Relaxed surfaces of HfTi3N (Pmn21)

Miller indices refer to the conventional cell with roughly a = 6.0 Å, b = 5.4 Å, c = 4.9 Å. A slab's termination, or an adsorbate's site, needn't be the most stable one. Unless it was free, the lattice is the bulk crystal's, which may come from another functional.

A (121) slab (10 Hf, 10 N and 30 Ti atoms), relaxed in r2SCAN with the first 17 atoms held:
50
Lattice="7.6955 0 0 1.6062 9.2447 0 0 0 25.5779" pbc="T T F"
Ti 6.141 4.119 10.916
Ti 1.155 2.753 11.119
Ti 2.7 0.358 11.268
Ti 6.944 8.309 11.522
Hf 8.498 5.701 11.871
Ti 3.503 4.3 12.222
Ti 5.003 1.874 12.35
Hf 7.695 0.482 12.707
N 1.568 3.87 12.81
N 5.415 3.837 12.856
Ti 3.096 7.182 13.102
Ti 5.806 5.817 13.304
Ti 7.351 3.421 13.454
Ti 2.293 2.128 13.707
Hf 5.453 8.764 14.056
Ti 8.154 7.363 14.407
Ti 1.958 4.938 14.536
Hf 8.58 8.935 7.69
Ti 3.449 7.461 8.022
Ti 4.998 5.054 8.218
N 1.488 7.022 8.334
N 5.393 6.969 8.417
Hf 7.578 3.528 8.533
Ti 1.473 0.991 8.811
Ti 7.34 6.497 9.05
Ti 5.899 8.858 8.978
Ti 2.259 5.329 9.248
Hf 3.841 2.622 9.685
Ti 6.574 1.293 10.083
Ti 1.923 8.057 10.222
N 4.624 0.818 10.594
Hf 4.584 6.672 10.571
N 0.769 0.765 10.723
Hf 4.659 3.485 14.873
N 2.355 6.928 14.998
N 6.216 6.923 15.041
Ti 6.28 1.029 15.266
Ti 2.784 8.9 15.458
Ti 4.27 6.467 15.578
Ti 6.909 5.185 15.883
Hf 0.983 2.59 16.374
Ti 3.629 1.198 16.622
Ti 6.618 8.096 16.692
Hf 1.637 6.604 17.002
Ti 3.603 4.413 17.241
N 1.731 0.748 17.29
N 5.515 0.721 17.32
Ti 5.922 2.686 17.427
Ti 7.454 0.311 17.675
Ti 3.888 8.169 17.86

A (011) slab (6 Hf, 6 N and 18 Ti atoms), relaxed in r2SCAN with the first 10 atoms held:
30
Lattice="5.9825 0 0 0 7.2287 0 0 0 24.7191" pbc="T T F"
Hf 2.991 4.993 11.095
Ti 0 4.922 11.228
N 2.991 2.822 11.416
Ti 2.991 0.755 11.726
Hf 0 0.616 11.783
Ti 1.51 3.049 12.84
Ti 4.472 3.049 12.84
N 0 4.4 13.251
Ti 1.481 5.793 13.624
Ti 4.501 5.793 13.624
Hf 2.991 1.622 7.542
Ti 0 1.693 7.805
N 2.991 6.815 7.862
Ti 2.991 4.884 8.034
Hf 0 4.511 8.319
Ti 1.478 6.98 9.241
Ti 4.504 6.98 9.241
N 0 1.14 9.719
Ti 1.476 2.557 10.02
Ti 4.507 2.557 10.02
Hf 2.991 1.04 14.734
Ti 0 0.915 14.817
N 2.991 6.064 15.042
Hf 0 3.814 15.334
Ti 2.991 3.996 15.335
Ti 1.506 6.338 16.398
Ti 4.477 6.338 16.398
N 0 0.366 16.971
Ti 1.418 1.832 16.999
Ti 4.565 1.832 16.999

A (031) slab (14 Hf, 14 N and 42 Ti atoms), relaxed in r2SCAN with the first 25 atoms held:
70
Lattice="5.9825 0 0 0 15.4821 0 0 0 26.421" pbc="T T F"
Hf 2.991 12.925 11.243
Ti 1.481 10.268 11.433
Ti 4.501 10.268 11.433
Ti 0 12.924 11.394
N 0 8.861 11.749
Ti 1.51 7.474 12.013
Ti 4.472 7.474 12.013
Ti 2.991 4.925 12.091
Hf 0 4.828 12.207
N 2.991 11.151 12.536
Hf 2.991 1.983 12.922
Ti 0 1.982 13.072
Ti 1.481 14.808 13.111
Ti 4.501 14.808 13.111
N 0 13.402 13.428
Ti 1.51 12.014 13.691
Ti 4.472 12.014 13.691
Ti 2.991 9.465 13.77
Hf 0 9.368 13.885
N 2.991 0.209 14.214
Hf 2.991 6.524 14.6
Ti 1.481 3.866 14.79
Ti 4.501 3.866 14.79
Ti 0 6.522 14.751
N 0 2.46 15.107
Hf 2.991 3.823 7.947
Ti 0 3.858 8.137
Ti 1.482 1.254 8.16
Ti 4.501 1.254 8.16
N 0 15.354 8.253
N 2.991 12.92 8.459
Ti 1.414 13.954 8.808
Ti 4.568 13.954 8.808
Ti 2.991 11.113 8.858
Hf 0 11.249 9.049
N 2.991 2.117 9.205
Hf 2.991 8.278 9.551
Ti 0 8.393 9.739
Ti 1.49 5.708 9.808
Ti 4.492 5.708 9.808
N 0 4.337 10.081
Ti 2.991 0.427 10.409
Ti 1.519 2.97 10.369
Ti 4.463 2.97 10.369
Hf 0 0.357 10.558
N 2.991 6.602 10.868
Ti 1.516 1.06 15.406
Ti 4.467 1.06 15.406
Hf 0 13.889 15.541
Ti 2.991 14.036 15.483
N 2.991 4.747 15.915
Hf 2.991 11.092 16.292
Ti 0 11.055 16.405
Ti 1.479 8.408 16.454
Ti 4.503 8.408 16.454
N 0 7.005 16.768
Ti 1.504 5.633 16.997
Ti 4.478 5.633 16.997
Ti 2.991 3.083 17.097
Hf 0 2.914 17.205
N 2.991 9.31 17.552
Hf 2.991 0.091 17.921
Ti 1.401 12.951 17.993
Ti 4.582 12.951 17.993
Ti 0 15.44 17.965
Ti 1.483 10.146 18.636
Ti 4.5 10.146 18.636
N 0 11.557 18.573
Ti 2.991 7.67 18.72
Hf 0 7.434 18.831

A (311) slab (12 Hf, 12 N and 36 Ti atoms), relaxed in r2SCAN with the first 24 atoms held:
60
Lattice="7.2287 0 0 2.4951 12.3333 0 0 0 25.3714" pbc="T T F"
N 7.648 5.401 10.746
N 5.324 11.534 10.764
Ti 2.486 5.13 10.896
Ti 3.434 8.018 10.988
Ti 7.918 7.346 11.394
Ti 8.789 10.16 11.526
Hf 5.867 9.674 11.796
Ti 4.18 0.293 11.885
Ti 3.931 11.926 12.24
Hf 2.235 2.537 12.334
N 4.407 2.257 12.489
N 2.082 8.39 12.508
Ti 6.474 1.986 12.64
Ti 7.421 4.874 12.732
Ti 4.677 4.202 13.137
Ti 5.548 7.016 13.27
Hf 2.626 6.53 13.54
Ti 3.434 9.483 13.629
Ti 7.918 8.783 13.984
Hf 8.718 11.727 14.078
N 3.661 11.446 14.233
N 6.07 5.247 14.252
Ti 5.728 11.175 14.384
Ti 4.18 1.73 14.475
Ti 0.398 1.732 7.834
Ti 4.506 1.46 8.003
Ti 5.635 3.972 8.061
Hf 2.688 3.627 8.471
Ti 3.445 6.551 8.575
Ti 7.906 5.921 8.825
N 3.664 8.568 8.842
Hf 8.744 8.825 8.903
N 6.11 2.221 9.019
Ti 5.678 8.343 9.18
Ti 6.716 11.101 9.36
Ti 3.96 10.478 9.642
Ti 2.291 1.02 9.775
Hf 6.559 0.388 10.095
Ti 7.43 3.41 10.154
Ti 4.7 2.728 10.502
Hf 5.455 5.666 10.534
Ti 1.444 1.075 14.866
Ti 2.371 3.912 15.033
Hf 6.667 3.414 15.252
Ti 7.42 6.349 15.403
Ti 4.689 5.58 15.71
Hf 5.438 8.444 15.835
N 2.82 2.133 15.983
Ti 2.351 7.991 16.084
N 7.573 8.296 16.106
Ti 3.584 10.868 16.19
Ti 7.654 10.266 16.41
Ti 6.316 0.936 16.689
N 9.091 11.413 16.795
Hf 3.329 0.328 16.962
Ti 4.261 3.145 17.033
Ti 1.418 2.693 17.327
Hf 2.518 5.378 17.559
N 4.536 4.946 17.845
Ti 6.418 4.989 17.753
